Relaxed structures from a DFT study of Ni at the (10-11)[1-210] symmetric tilt grain boundary in hcp Ru

They can include metastable forms and reference structures, such as a clean host or a free molecule. Learned potentials proposed many of the starting structures, and made any amorphous part.

A periodic cell (NiRu139), relaxed in r2SCAN with the first 20 atoms held:
140
Lattice="6.7603 -4.8633 0 6.7603 4.8633 0 0 0 28.8611" pbc="T T T"
Ru 6.084 -2.667 0
Ru 8.788 -2.667 0
Ru 2.028 -0.428 0
Ru 4.732 -0.428 0
Ru 7.436 -0.428 0
Ru 10.14 -0.428 0
Ru 12.844 -0.428 0
Ru 4.732 2.196 0
Ru 7.436 2.196 0
Ru 10.14 2.196 0
Ru 7.436 -4.095 1.885
Ru 3.38 0.768 1.885
Ru 6.084 0.768 1.885
Ru 8.788 0.768 1.885
Ru 11.492 0.768 1.885
Ru 7.436 -4.095 26.977
Ru 3.38 0.768 26.977
Ru 6.084 0.768 26.977
Ru 8.788 0.768 26.977
Ru 11.492 0.768 26.977
Ru 4.73 -1.518 2.28
Ru 7.434 -1.517 2.28
Ru 10.138 -1.518 2.28
Ru 6.082 3.345 2.28
Ru 8.787 3.345 2.28
Ru 6.083 -3.008 3.979
Ru 8.787 -3.008 3.979
Ru 4.731 1.855 3.979
Ru 7.435 1.855 3.981
Ru 10.14 1.855 3.979
Ru 0.675 -0.391 4.301
Ru 3.378 -0.392 4.301
Ru 6.083 -0.391 4.301
Ru 8.787 -0.391 4.301
Ru 11.491 -0.391 4.301
Ru 4.73 -1.879 6.023
Ru 7.435 -1.878 6.023
Ru 10.14 -1.879 6.023
Ru 6.082 2.984 6.022
Ru 8.787 2.984 6.022
Ru 6.08 -4.121 6.369
Ru 2.027 0.742 6.369
Ru 4.73 0.742 6.37
Ru 7.434 0.742 6.371
Ru 10.138 0.742 6.37
Ru 3.379 -0.752 8.079
Ru 6.082 -0.753 8.077
Ru 8.787 -0.754 8.076
Ru 11.49 -0.752 8.079
Ru 7.435 4.113 8.07
Ru 4.731 -2.995 8.421
Ru 7.433 -2.999 8.425
Ru 3.375 1.868 8.421
Ru 6.082 1.869 8.421
Ru 8.784 1.869 8.421
Ru 2.022 0.381 10.143
Ru 4.729 0.379 10.144
Ru 7.433 0.381 10.139
Ru 10.137 0.379 10.144
Ru 12.844 0.381 10.143
Ru 3.368 -1.858 10.474
Ru 6.084 -1.871 10.467
Ru 8.782 -1.871 10.467
Ru 4.738 3.005 10.474
Ru 7.433 2.995 10.461
Ru 4.734 -3.356 12.158
Ru 7.434 -3.344 12.193
Ru 3.373 1.508 12.158
Ru 6.082 1.508 12.16
Ru 8.786 1.508 12.16
Ru 2.018 -0.774 12.55
Ru 4.725 -0.769 12.547
Ru 10.14 -0.769 12.547
Ru 6.086 4.09 12.549
Ru 7.432 -0.78 12.559
Ru 3.373 -2.205 14.431
Ru 6.119 -2.212 14.431
Ru 8.747 -2.212 14.431
Ni 0.671 0.382 14.431
Ru 3.353 0.416 14.431
Ru 6.064 0.414 14.431
Ru 8.801 0.414 14.431
Ru 11.511 0.416 14.431
Ru 7.433 2.649 14.43
Ru 4.731 2.658 14.431
Ru 2.018 -0.774 16.312
Ru 4.724 -0.77 16.314
Ru 7.431 -0.78 16.302
Ru 10.139 -0.77 16.314
Ru 6.086 4.089 16.312
Ru 4.734 -3.355 16.703
Ru 7.434 -3.343 16.668
Ru 3.373 1.508 16.703
Ru 6.082 1.509 16.701
Ru 8.785 1.509 16.701
Ru 3.368 -1.858 18.387
Ru 6.084 -1.871 18.394
Ru 8.782 -1.871 18.394
Ru 4.738 3.005 18.387
Ru 7.433 2.996 18.401
Ru 2.022 0.381 18.718
Ru 4.729 0.379 18.717
Ru 7.433 0.38 18.722
Ru 10.137 0.379 18.716
Ru 12.844 0.381 18.718
Ru 4.73 -2.996 20.44
Ru 7.433 -3 20.437
Ru 3.375 1.867 20.44
Ru 6.082 1.868 20.441
Ru 8.784 1.868 20.44
Ru 3.379 -0.753 20.782
Ru 6.081 -0.754 20.785
Ru 8.786 -0.754 20.785
Ru 11.489 -0.753 20.782
Ru 7.434 4.112 20.791
Ru 6.08 -4.121 22.492
Ru 2.028 0.743 22.492
Ru 4.73 0.742 22.491
Ru 7.434 0.742 22.49
Ru 10.138 0.742 22.491
Ru 4.73 -1.878 22.839
Ru 7.435 -1.877 22.839
Ru 10.14 -1.878 22.839
Ru 6.083 2.985 22.84
Ru 8.787 2.985 22.84
Ru 0.675 -0.39 24.561
Ru 3.378 -0.391 24.562
Ru 6.083 -0.391 24.562
Ru 8.787 -0.391 24.561
Ru 11.492 -0.391 24.561
Ru 6.083 -3.008 24.883
Ru 8.787 -3.009 24.883
Ru 4.731 1.855 24.882
Ru 7.435 1.855 24.881
Ru 10.139 1.855 24.882
Ru 4.731 -1.519 26.582
Ru 7.435 -1.519 26.581
Ru 10.138 -1.519 26.582
Ru 6.082 3.344 26.582
Ru 8.787 3.344 26.582

A periodic cell (NiRu139), relaxed in r2SCAN with the first 20 atoms held:
140
Lattice="6.7603 -4.8633 0 6.7603 4.8633 0 0 0 28.8611" pbc="T T T"
Ru 6.084 -2.667 0
Ru 8.788 -2.667 0
Ru 2.028 -0.428 0
Ru 4.732 -0.428 0
Ru 7.436 -0.428 0
Ru 10.14 -0.428 0
Ru 12.844 -0.428 0
Ru 4.732 2.196 0
Ru 7.436 2.196 0
Ru 10.14 2.196 0
Ru 7.436 -4.095 1.885
Ru 3.38 0.768 1.885
Ru 6.084 0.768 1.885
Ru 8.788 0.768 1.885
Ru 11.492 0.768 1.885
Ru 7.436 -4.095 26.977
Ru 3.38 0.768 26.977
Ru 6.084 0.768 26.977
Ru 8.788 0.768 26.977
Ru 11.492 0.768 26.977
Ru 4.73 -1.518 2.279
Ru 7.434 -1.519 2.279
Ru 10.139 -1.518 2.279
Ru 6.083 3.345 2.279
Ru 8.786 3.345 2.279
Ru 6.082 -3.01 3.977
Ru 8.789 -3.01 3.977
Ru 4.733 1.854 3.978
Ru 7.435 1.854 3.979
Ru 10.138 1.854 3.978
Ru 0.675 -0.394 4.299
Ru 3.379 -0.394 4.3
Ru 6.084 -0.393 4.3
Ru 8.786 -0.393 4.3
Ru 11.49 -0.393 4.3
Ru 4.732 -1.883 6.019
Ru 7.435 -1.886 6.024
Ru 10.138 -1.883 6.019
Ru 6.081 2.983 6.019
Ru 8.789 2.983 6.019
Ru 6.082 -4.122 6.364
Ru 2.026 0.742 6.364
Ru 4.727 0.737 6.369
Ru 7.434 0.734 6.369
Ru 10.14 0.737 6.369
Ru 6.08 -0.757 8.074
Ru 8.789 -0.757 8.074
Ru 3.367 -0.749 8.084
Ru 11.502 -0.748 8.084
Ru 7.434 4.102 8.067
Ru 4.724 -2.997 8.419
Ru 7.434 -3.001 8.415
Ru 3.382 1.866 8.42
Ru 6.082 1.862 8.417
Ru 8.784 1.862 8.417
Ru 2.022 0.375 10.135
Ru 4.73 0.372 10.134
Ru 7.433 0.371 10.138
Ru 10.137 0.372 10.134
Ru 12.845 0.375 10.135
Ru 3.38 -1.878 10.462
Ru 6.097 -1.87 10.458
Ru 8.768 -1.87 10.457
Ru 4.726 2.985 10.462
Ru 7.433 2.994 10.456
Ni 7.434 -3.356 12.129
Ru 4.75 -3.355 12.152
Ru 3.357 1.509 12.152
Ru 6.073 1.501 12.157
Ru 8.794 1.502 12.157
Ru 2.008 -0.788 12.547
Ru 4.73 -0.782 12.543
Ru 7.432 -0.777 12.528
Ru 10.134 -0.782 12.543
Ru 6.095 4.075 12.548
Ru 3.373 -2.204 14.421
Ru 6.075 -2.202 14.445
Ru 8.789 -2.202 14.444
Ru 0.672 0.431 14.392
Ru 3.377 0.418 14.42
Ru 6.083 0.412 14.428
Ru 8.782 0.412 14.428
Ru 11.486 0.418 14.42
Ru 4.73 2.658 14.42
Ru 7.432 2.655 14.418
Ru 2.015 -0.764 16.3
Ru 4.728 -0.784 16.304
Ru 7.432 -0.774 16.316
Ru 10.135 -0.783 16.304
Ru 6.087 4.1 16.3
Ru 4.729 -3.358 16.701
Ru 7.433 -3.351 16.697
Ru 3.377 1.505 16.701
Ru 6.081 1.517 16.701
Ru 8.785 1.517 16.701
Ru 3.377 -1.864 18.398
Ru 6.08 -1.865 18.4
Ru 8.785 -1.865 18.4
Ru 4.728 3 18.398
Ru 7.433 3.001 18.398
Ru 2.025 0.381 18.721
Ru 4.729 0.381 18.718
Ru 7.433 0.382 18.721
Ru 10.136 0.381 18.718
Ru 12.841 0.381 18.721
Ru 4.728 -2.995 20.442
Ru 7.433 -2.994 20.442
Ru 3.377 1.869 20.442
Ru 6.081 1.87 20.442
Ru 8.785 1.87 20.442
Ru 3.378 -0.751 20.788
Ru 6.082 -0.75 20.79
Ru 8.786 -0.75 20.79
Ru 11.49 -0.751 20.788
Ru 7.434 4.111 20.788
Ru 6.082 -4.119 22.494
Ru 2.026 0.744 22.494
Ru 4.73 0.743 22.494
Ru 7.434 0.744 22.494
Ru 10.138 0.743 22.494
Ru 4.73 -1.877 22.841
Ru 7.435 -1.877 22.84
Ru 10.139 -1.877 22.841
Ru 6.083 2.987 22.841
Ru 8.787 2.987 22.84
Ru 0.675 -0.39 24.562
Ru 3.379 -0.39 24.563
Ru 6.083 -0.39 24.562
Ru 8.787 -0.39 24.562
Ru 11.491 -0.39 24.563
Ru 6.083 -3.008 24.884
Ru 8.787 -3.008 24.884
Ru 4.731 1.856 24.884
Ru 7.435 1.856 24.884
Ru 10.139 1.856 24.884
Ru 4.73 -1.518 26.582
Ru 7.434 -1.519 26.583
Ru 10.139 -1.519 26.583
Ru 6.082 3.345 26.583
Ru 8.787 3.345 26.583

A periodic cell (NiRu139), relaxed in r2SCAN with the first 20 atoms held:
140
Lattice="6.7603 -4.8633 0 6.7603 4.8633 0 0 0 28.8611" pbc="T T T"
Ru 6.084 -2.667 0
Ru 8.788 -2.667 0
Ru 2.028 -0.428 0
Ru 4.732 -0.428 0
Ru 7.436 -0.428 0
Ru 10.14 -0.428 0
Ru 12.844 -0.428 0
Ru 4.732 2.196 0
Ru 7.436 2.196 0
Ru 10.14 2.196 0
Ru 7.436 -4.095 1.885
Ru 3.38 0.768 1.885
Ru 6.084 0.768 1.885
Ru 8.788 0.768 1.885
Ru 11.492 0.768 1.885
Ru 7.436 -4.095 26.977
Ru 3.38 0.768 26.977
Ru 6.084 0.768 26.977
Ru 8.788 0.768 26.977
Ru 11.492 0.768 26.977
Ru 4.73 -1.518 2.279
Ru 7.434 -1.517 2.28
Ru 10.138 -1.517 2.279
Ru 6.082 3.346 2.279
Ru 8.786 3.346 2.279
Ru 6.083 -3.007 3.978
Ru 8.788 -3.007 3.978
Ru 4.731 1.856 3.978
Ru 7.435 1.858 3.979
Ru 10.139 1.856 3.978
Ru 0.675 -0.388 4.301
Ru 3.379 -0.39 4.299
Ru 6.081 -0.389 4.3
Ru 8.788 -0.389 4.3
Ru 11.491 -0.389 4.3
Ru 4.73 -1.877 6.024
Ru 7.435 -1.876 6.019
Ru 10.14 -1.877 6.024
Ru 6.082 2.986 6.021
Ru 8.788 2.986 6.021
Ru 6.083 -4.117 6.366
Ru 2.025 0.746 6.367
Ru 4.73 0.743 6.367
Ru 7.434 0.74 6.371
Ru 10.138 0.743 6.367
Ru 3.378 -0.751 8.076
Ru 11.491 -0.751 8.076
Ru 6.082 -0.749 8.071
Ru 8.787 -0.749 8.071
Ru 7.434 4.112 8.069
Ru 4.735 -2.987 8.427
Ru 7.433 -2.995 8.42
Ru 3.371 1.877 8.428
Ru 6.082 1.869 8.417
Ru 8.784 1.869 8.417
Ru 2.024 0.384 10.136
Ru 4.73 0.379 10.139
Ru 7.434 0.393 10.15
Ru 10.137 0.379 10.14
Ru 12.842 0.384 10.136
Ru 3.375 -1.864 10.462
Ru 6.087 -1.86 10.468
Ru 8.779 -1.86 10.468
Ru 4.731 2.999 10.462
Ru 7.433 3.002 10.458
Ru 6.096 1.505 12.143
Ru 8.772 1.506 12.143
Ru 4.73 -3.354 12.155
Ru 7.434 -3.361 12.173
Ru 3.377 1.509 12.155
Ru 2.042 -0.782 12.542
Ru 4.736 -0.785 12.548
Ni 7.432 -0.796 12.524
Ru 10.128 -0.785 12.548
Ru 6.062 4.082 12.542
Ru 3.374 -2.213 14.433
Ru 6.084 -2.226 14.447
Ru 8.78 -2.226 14.445
Ru 0.672 0.412 14.43
Ru 3.38 0.404 14.427
Ru 6.109 0.395 14.4
Ru 8.755 0.395 14.4
Ru 11.484 0.404 14.427
Ru 4.73 2.65 14.433
Ru 7.432 2.649 14.431
Ru 2.025 -0.783 16.312
Ru 4.728 -0.774 16.306
Ru 7.431 -0.794 16.308
Ru 10.134 -0.774 16.306
Ru 6.078 4.08 16.312
Ru 4.735 -3.353 16.69
Ru 7.433 -3.362 16.707
Ru 3.37 1.511 16.689
Ru 6.081 1.5 16.685
Ru 8.784 1.5 16.685
Ru 3.377 -1.871 18.395
Ru 6.08 -1.868 18.402
Ru 8.785 -1.868 18.403
Ru 4.728 2.992 18.395
Ru 7.432 2.986 18.394
Ru 2.025 0.375 18.723
Ru 4.729 0.375 18.72
Ru 7.432 0.376 18.716
Ru 10.136 0.375 18.72
Ru 12.84 0.375 18.723
Ru 4.729 -2.999 20.441
Ru 7.432 -2.999 20.442
Ru 3.376 1.864 20.441
Ru 6.08 1.863 20.44
Ru 8.785 1.863 20.44
Ru 3.377 -0.756 20.787
Ru 6.081 -0.756 20.789
Ru 8.786 -0.756 20.789
Ru 11.49 -0.756 20.787
Ru 7.434 4.107 20.786
Ru 6.082 -4.124 22.493
Ru 2.025 0.74 22.493
Ru 4.73 0.74 22.494
Ru 7.434 0.74 22.493
Ru 10.138 0.74 22.494
Ru 4.731 -1.881 22.84
Ru 7.435 -1.88 22.84
Ru 10.139 -1.881 22.84
Ru 6.083 2.983 22.84
Ru 8.787 2.983 22.84
Ru 0.675 -0.392 24.562
Ru 3.379 -0.392 24.562
Ru 6.083 -0.392 24.562
Ru 8.787 -0.392 24.562
Ru 11.491 -0.392 24.562
Ru 6.083 -3.01 24.883
Ru 8.787 -3.01 24.884
Ru 4.731 1.854 24.883
Ru 7.435 1.854 24.883
Ru 10.139 1.854 24.883
Ru 4.73 -1.519 26.582
Ru 7.434 -1.52 26.582
Ru 10.139 -1.519 26.582
Ru 6.082 3.344 26.582
Ru 8.786 3.344 26.582

A periodic cell (NiRu139), relaxed in r2SCAN with the first 20 atoms held:
140
Lattice="6.7603 -4.8633 0 6.7603 4.8633 0 0 0 28.8611" pbc="T T T"
Ru 6.084 -2.667 0
Ru 8.788 -2.667 0
Ru 2.028 -0.428 0
Ru 4.732 -0.428 0
Ru 7.436 -0.428 0
Ru 10.14 -0.428 0
Ru 12.844 -0.428 0
Ru 4.732 2.196 0
Ru 7.436 2.196 0
Ru 10.14 2.196 0
Ru 7.436 -4.095 1.885
Ru 3.38 0.768 1.885
Ru 6.084 0.768 1.885
Ru 8.788 0.768 1.885
Ru 11.492 0.768 1.885
Ru 7.436 -4.095 26.977
Ru 3.38 0.768 26.977
Ru 6.084 0.768 26.977
Ru 8.788 0.768 26.977
Ru 11.492 0.768 26.977
Ru 4.731 -1.518 2.278
Ru 7.434 -1.518 2.278
Ru 10.138 -1.518 2.278
Ru 6.082 3.345 2.279
Ru 8.787 3.345 2.278
Ru 6.083 -3.008 3.977
Ru 8.787 -3.009 3.976
Ru 4.731 1.855 3.976
Ru 7.436 1.855 3.976
Ru 10.14 1.855 3.976
Ru 0.674 -0.391 4.298
Ru 3.378 -0.391 4.297
Ru 6.083 -0.391 4.298
Ru 8.787 -0.391 4.297
Ru 11.492 -0.391 4.298
Ru 4.73 -1.879 6.018
Ru 7.436 -1.879 6.018
Ru 10.14 -1.88 6.018
Ru 6.082 2.984 6.02
Ru 8.786 2.983 6.018
Ru 6.082 -4.122 6.365
Ru 2.026 0.741 6.364
Ru 4.73 0.742 6.364
Ru 7.433 0.742 6.365
Ru 10.138 0.741 6.364
Ru 3.379 -0.753 8.067
Ru 6.082 -0.756 8.072
Ru 8.786 -0.753 8.068
Ru 11.489 -0.751 8.068
Ru 7.436 4.113 8.068
Ru 4.729 -2.993 8.413
Ru 7.434 -2.993 8.413
Ru 3.375 1.867 8.418
Ru 6.082 1.863 8.418
Ru 8.787 1.867 8.418
Ru 2.017 0.384 10.145
Ru 4.727 0.377 10.137
Ru 7.435 0.377 10.136
Ru 10.145 0.385 10.145
Ru 12.841 0.377 10.131
Ru 3.369 -1.863 10.457
Ru 6.081 -1.868 10.455
Ru 8.793 -1.863 10.456
Ru 4.729 2.995 10.455
Ru 7.432 2.994 10.455
Ru 4.729 -3.355 12.151
Ru 7.435 -3.355 12.151
Ru 3.379 1.506 12.159
Ru 6.082 1.506 12.154
Ru 8.784 1.506 12.159
Ru 4.741 -0.768 12.539
Ru 7.419 -0.768 12.539
Ru 6.08 4.081 12.541
Ru 2.022 -0.781 12.553
Ru 10.138 -0.781 12.553
Ru 3.379 -2.22 14.431
Ni 6.081 -2.202 14.431
Ru 8.782 -2.22 14.431
Ru 0.646 0.426 14.431
Ru 3.377 0.403 14.43
Ru 6.08 0.389 14.431
Ru 8.784 0.403 14.431
Ru 11.513 0.426 14.431
Ru 4.708 2.654 14.431
Ru 7.453 2.654 14.431
Ru 2.022 -0.782 16.308
Ru 4.74 -0.768 16.322
Ru 7.418 -0.769 16.322
Ru 10.138 -0.782 16.308
Ru 6.079 4.081 16.32
Ru 4.729 -3.354 16.71
Ru 7.434 -3.354 16.71
Ru 3.379 1.507 16.702
Ru 6.081 1.507 16.707
Ru 8.783 1.506 16.703
Ru 3.368 -1.863 18.405
Ru 6.081 -1.868 18.407
Ru 8.793 -1.863 18.405
Ru 4.729 2.995 18.406
Ru 7.432 2.995 18.407
Ru 2.016 0.384 18.716
Ru 4.726 0.376 18.724
Ru 7.435 0.376 18.724
Ru 10.145 0.384 18.716
Ru 12.841 0.376 18.73
Ru 4.728 -2.994 20.448
Ru 7.434 -2.994 20.448
Ru 3.375 1.865 20.443
Ru 6.081 1.861 20.443
Ru 8.787 1.866 20.444
Ru 3.379 -0.754 20.794
Ru 6.082 -0.757 20.79
Ru 8.785 -0.753 20.794
Ru 11.488 -0.751 20.794
Ru 7.436 4.112 20.794
Ru 6.082 -4.122 22.496
Ru 2.026 0.741 22.497
Ru 4.731 0.743 22.497
Ru 7.434 0.743 22.496
Ru 10.138 0.741 22.498
Ru 4.73 -1.878 22.843
Ru 7.436 -1.878 22.844
Ru 10.14 -1.879 22.843
Ru 6.083 2.985 22.842
Ru 8.786 2.984 22.843
Ru 0.674 -0.391 24.564
Ru 3.379 -0.391 24.565
Ru 6.083 -0.391 24.564
Ru 8.787 -0.391 24.565
Ru 11.492 -0.391 24.564
Ru 6.083 -3.009 24.885
Ru 8.787 -3.009 24.886
Ru 4.731 1.855 24.885
Ru 7.435 1.855 24.885
Ru 10.14 1.854 24.886
Ru 4.731 -1.519 26.584
Ru 7.434 -1.519 26.584
Ru 10.138 -1.519 26.584
Ru 6.082 3.344 26.584
Ru 8.787 3.344 26.584

A slab (NiRu139), relaxed in r2SCAN with the first 20 atoms held:
140
Lattice="6.7603 -4.8633 0 6.7603 4.8633 0 0 0 39.89" pbc="T T F"
Ru 7.432 -4.081 17.035
Ru 3.376 0.782 17.035
Ru 6.08 0.782 17.035
Ru 8.784 0.782 17.035
Ru 11.488 0.782 17.035
Ru 6.08 -2.662 18.92
Ru 8.784 -2.662 18.92
Ru 2.024 -0.418 18.92
Ru 4.728 -0.418 18.92
Ru 7.432 -0.418 18.92
Ru 10.136 -0.418 18.92
Ru 12.84 -0.418 18.92
Ru 4.728 2.201 18.92
Ru 7.432 2.201 18.92
Ru 10.136 2.201 18.92
Ru 7.432 -4.086 20.806
Ru 3.376 0.777 20.806
Ru 6.08 0.777 20.806
Ru 8.784 0.777 20.806
Ru 11.488 0.777 20.806
Ru 2.023 -0.717 6.503
Ru 4.727 -0.717 6.503
Ru 7.432 -0.717 6.503
Ru 10.136 -0.717 6.503
Ru 6.079 4.146 6.503
Ru 4.726 -3.374 6.783
Ru 7.431 -3.374 6.783
Ru 3.374 1.489 6.783
Ru 6.078 1.489 6.783
Ru 8.783 1.489 6.783
Ru 3.374 -1.839 8.439
Ru 6.078 -1.839 8.439
Ru 8.782 -1.839 8.439
Ru 4.726 3.024 8.439
Ru 7.43 3.024 8.439
Ru 2.021 0.398 8.764
Ru 4.725 0.398 8.764
Ru 7.43 0.398 8.764
Ru 10.134 0.398 8.764
Ru 12.838 0.398 8.764
Ru 4.726 -2.984 10.515
Ru 7.431 -2.984 10.515
Ru 3.374 1.879 10.515
Ru 6.078 1.879 10.515
Ru 8.783 1.879 10.515
Ru 3.375 -0.74 10.854
Ru 6.079 -0.74 10.854
Ru 8.783 -0.74 10.854
Ru 11.488 -0.74 10.854
Ru 7.431 4.123 10.854
Ru 6.079 -4.108 12.553
Ru 2.023 0.755 12.553
Ru 4.727 0.755 12.553
Ru 7.431 0.755 12.553
Ru 10.135 0.755 12.553
Ru 4.727 -1.864 12.903
Ru 7.431 -1.864 12.903
Ru 10.135 -1.864 12.903
Ru 6.079 2.999 12.903
Ru 8.783 2.999 12.903
Ru 0.671 -0.38 14.626
Ru 3.375 -0.38 14.626
Ru 6.079 -0.38 14.626
Ru 8.783 -0.38 14.626
Ru 11.488 -0.38 14.626
Ru 6.08 -2.996 14.942
Ru 8.784 -2.996 14.942
Ru 4.728 1.867 14.941
Ru 7.432 1.867 14.941
Ru 10.136 1.867 14.942
Ru 4.727 -1.507 16.642
Ru 7.431 -1.507 16.642
Ru 10.135 -1.507 16.642
Ru 6.079 3.356 16.642
Ru 8.783 3.356 16.642
Ru 4.728 -1.508 21.198
Ru 7.431 -1.508 21.198
Ru 10.136 -1.509 21.198
Ru 6.08 3.354 21.198
Ru 8.784 3.354 21.198
Ru 6.081 -2.999 22.898
Ru 8.784 -2.999 22.896
Ru 4.728 1.864 22.897
Ru 7.433 1.864 22.897
Ru 10.137 1.864 22.897
Ru 0.672 -0.383 23.218
Ru 3.376 -0.383 23.218
Ru 6.08 -0.382 23.218
Ru 8.785 -0.383 23.218
Ru 11.489 -0.383 23.218
Ru 4.728 -1.87 24.938
Ru 7.433 -1.87 24.938
Ru 10.138 -1.87 24.938
Ru 6.08 2.994 24.94
Ru 8.783 2.993 24.938
Ru 6.08 -4.114 25.283
Ru 2.024 0.749 25.283
Ru 10.136 0.749 25.283
Ru 4.728 0.75 25.284
Ru 7.432 0.75 25.284
Ru 3.376 -0.743 26.991
Ru 6.08 -0.744 26.996
Ru 8.785 -0.743 26.991
Ru 11.486 -0.743 26.989
Ru 7.435 4.121 26.989
Ru 4.727 -2.985 27.333
Ru 7.433 -2.985 27.333
Ru 3.373 1.874 27.337
Ru 6.08 1.873 27.337
Ru 8.787 1.874 27.337
Ru 4.727 0.379 29.039
Ru 7.434 0.379 29.038
Ru 12.841 0.378 29.029
Ru 2.018 0.388 29.051
Ru 10.143 0.389 29.05
Ru 3.371 -1.859 29.381
Ru 6.08 -1.866 29.378
Ru 8.789 -1.859 29.382
Ru 4.728 2.996 29.38
Ru 7.432 2.996 29.38
Ru 4.737 -3.352 31.104
Ru 7.422 -3.353 31.104
Ru 3.373 1.518 31.133
Ru 6.079 1.512 31.131
Ru 8.786 1.517 31.132
Ru 6.08 4.131 31.434
Ru 2.021 -0.723 31.463
Ru 4.736 -0.714 31.455
Ru 7.423 -0.714 31.454
Ru 10.139 -0.723 31.462
Ni 6.081 -2.25 33.025
Ru 3.403 -2.274 33.105
Ru 8.758 -2.273 33.105
Ru 4.717 2.606 33.113
Ru 7.444 2.606 33.113
Ru 0.629 0.416 33.379
Ru 3.369 0.397 33.387
Ru 6.08 0.4 33.378
Ru 8.79 0.397 33.387
Ru 11.532 0.416 33.38

A slab (NiRu139), relaxed in r2SCAN with the first 20 atoms held:
140
Lattice="6.7603 -4.8633 0 6.7603 4.8633 0 0 0 39.89" pbc="T T F"
Ru 7.432 -4.081 17.035
Ru 3.376 0.782 17.035
Ru 6.08 0.782 17.035
Ru 8.784 0.782 17.035
Ru 11.488 0.782 17.035
Ru 6.08 -2.662 18.92
Ru 8.784 -2.662 18.92
Ru 2.024 -0.418 18.92
Ru 4.728 -0.418 18.92
Ru 7.432 -0.418 18.92
Ru 10.136 -0.418 18.92
Ru 12.84 -0.418 18.92
Ru 4.728 2.201 18.92
Ru 7.432 2.201 18.92
Ru 10.136 2.201 18.92
Ru 7.432 -4.086 20.806
Ru 3.376 0.777 20.806
Ru 6.08 0.777 20.806
Ru 8.784 0.777 20.806
Ru 11.488 0.777 20.806
Ru 2.024 -0.717 6.503
Ru 4.728 -0.717 6.503
Ru 7.432 -0.716 6.503
Ru 10.137 -0.717 6.503
Ru 6.08 4.147 6.503
Ru 4.727 -3.374 6.783
Ru 7.431 -3.374 6.783
Ru 3.375 1.489 6.783
Ru 6.079 1.489 6.783
Ru 8.783 1.489 6.783
Ru 3.375 -1.839 8.44
Ru 6.079 -1.839 8.44
Ru 8.783 -1.839 8.44
Ru 4.727 3.024 8.44
Ru 7.431 3.024 8.44
Ru 2.022 0.398 8.764
Ru 4.726 0.398 8.764
Ru 7.43 0.398 8.764
Ru 10.134 0.398 8.764
Ru 12.838 0.398 8.764
Ru 4.727 -2.984 10.515
Ru 7.431 -2.984 10.515
Ru 3.375 1.88 10.515
Ru 6.079 1.88 10.515
Ru 8.783 1.88 10.515
Ru 3.376 -0.74 10.854
Ru 6.08 -0.74 10.854
Ru 8.784 -0.74 10.854
Ru 11.488 -0.74 10.854
Ru 7.432 4.123 10.854
Ru 6.08 -4.108 12.553
Ru 2.024 0.755 12.553
Ru 4.728 0.756 12.553
Ru 7.432 0.756 12.553
Ru 10.136 0.756 12.553
Ru 4.728 -1.864 12.903
Ru 7.432 -1.864 12.903
Ru 10.136 -1.864 12.903
Ru 6.08 2.999 12.903
Ru 8.784 2.999 12.903
Ru 0.672 -0.38 14.626
Ru 3.376 -0.38 14.626
Ru 6.08 -0.38 14.626
Ru 8.784 -0.38 14.626
Ru 11.488 -0.38 14.626
Ru 6.08 -2.996 14.942
Ru 8.784 -2.996 14.942
Ru 4.728 1.867 14.942
Ru 7.432 1.867 14.942
Ru 10.136 1.867 14.942
Ru 4.727 -1.507 16.642
Ru 7.432 -1.507 16.642
Ru 10.136 -1.507 16.642
Ru 6.079 3.356 16.642
Ru 8.784 3.356 16.642
Ru 4.727 -1.509 21.198
Ru 7.431 -1.508 21.198
Ru 10.136 -1.509 21.198
Ru 6.079 3.354 21.197
Ru 8.783 3.354 21.197
Ru 6.08 -2.999 22.896
Ru 8.784 -2.999 22.896
Ru 4.728 1.864 22.897
Ru 7.432 1.864 22.898
Ru 10.136 1.864 22.897
Ru 0.671 -0.381 23.218
Ru 3.375 -0.382 23.218
Ru 6.079 -0.382 23.217
Ru 8.784 -0.382 23.217
Ru 11.488 -0.382 23.218
Ru 4.728 -1.868 24.938
Ru 7.431 -1.868 24.938
Ru 10.135 -1.869 24.938
Ru 6.079 2.994 24.938
Ru 8.783 2.994 24.938
Ru 6.077 -4.112 25.282
Ru 2.024 0.751 25.282
Ru 4.727 0.752 25.284
Ru 7.431 0.752 25.284
Ru 10.134 0.752 25.284
Ru 3.377 -0.742 26.993
Ru 6.079 -0.741 26.992
Ru 8.784 -0.74 26.993
Ru 11.486 -0.741 26.993
Ru 7.431 4.123 26.987
Ru 4.727 -2.986 27.334
Ru 7.431 -2.987 27.337
Ru 3.375 1.877 27.334
Ru 6.079 1.879 27.335
Ru 8.783 1.879 27.335
Ru 2.025 0.387 29.033
Ru 4.728 0.383 29.041
Ru 7.431 0.385 29.038
Ru 10.135 0.383 29.041
Ru 12.838 0.387 29.033
Ru 3.368 -1.854 29.388
Ru 6.08 -1.863 29.38
Ru 8.781 -1.863 29.38
Ru 4.732 3.01 29.388
Ru 7.43 3.004 29.38
Ru 4.731 -3.342 31.12
Ru 7.43 -3.329 31.108
Ru 3.368 1.521 31.12
Ru 6.079 1.52 31.132
Ru 8.781 1.52 31.132
Ru 2.023 -0.721 31.435
Ru 6.078 4.143 31.434
Ru 4.73 -0.717 31.464
Ru 7.43 -0.71 31.455
Ru 10.131 -0.717 31.464
Ru 6.102 -2.273 33.106
Ru 8.759 -2.274 33.106
Ru 3.37 -2.237 33.103
Ru 4.731 2.627 33.104
Ru 7.431 2.615 33.112
Ni 0.669 0.391 33.327
Ru 3.355 0.412 33.383
Ru 6.064 0.404 33.384
Ru 8.796 0.404 33.385
Ru 11.507 0.412 33.383
